Relaxed point defects in BaO (Fm-3m)

Each is one defect in a periodic cell, named by the atoms that it adds and removes. Nearby atoms may have rearranged, and its site needn't be the most stable one. Unless it was free, the lattice is the bulk crystal's, which may come from another functional.

La in place of one Ba atom (Ba26LaO27, charge +1), relaxed in r2SCAN:
54
Lattice="-8.316 0 8.316 0 8.316 8.316 -8.316 8.316 0" pbc="T T T"
O -8.313 8.315 2.5
Ba -5.538 2.778 2.773
O -2.764 2.763 2.757
Ba -8.313 5.548 2.767
Ba -2.774 5.539 2.774
O -5.549 5.55 2.758
Ba -5.545 8.315 2.769
Ba -5.545 0 5.545
Ba -8.315 2.77 5.544
O -5.549 2.764 5.544
Ba -2.774 2.776 5.536
Ba -5.54 5.54 5.537
O -2.762 5.549 5.543
Ba -8.315 8.317 5.546
Ba -2.769 8.316 5.547
O -8.313 5.562 5.557
O -11.065 8.315 5.557
O -5.558 8.316 5.557
O -8.314 11.069 5.558
O -8.311 2.511 8.309
Ba -5.544 2.77 8.311
Ba -13.861 5.548 8.313
Ba -8.315 5.547 8.313
Ba -2.768 5.55 8.311
O -11.065 5.559 8.31
O -5.56 5.562 8.31
O -14.117 8.317 8.313
Ba -11.079 8.316 8.312
O -8.313 8.315 8.309
Ba -5.554 8.317 8.314
O -2.502 8.314 8.31
O -11.064 11.067 8.31
Ba -8.314 11.088 8.314
O -5.56 11.069 8.31
O -8.313 14.112 8.312
Ba -8.314 2.769 11.083
O -8.315 5.562 11.06
O -11.068 8.315 11.063
Ba -8.314 8.317 11.083
O -5.562 8.317 11.061
Ba -2.766 8.316 11.08
O -13.865 11.08 11.073
Ba -11.09 11.093 11.089
O -8.314 11.07 11.061
Ba -13.855 13.856 11.09
O -11.079 13.867 11.073
Ba -8.315 5.549 13.861
Ba -13.856 11.093 13.852
O -11.078 11.079 13.86
O -13.864 13.868 13.862
Ba -11.09 13.856 13.852
O -8.314 8.318 14.107
La -8.313 8.316 16.627
Ba -11.085 11.085 16.626
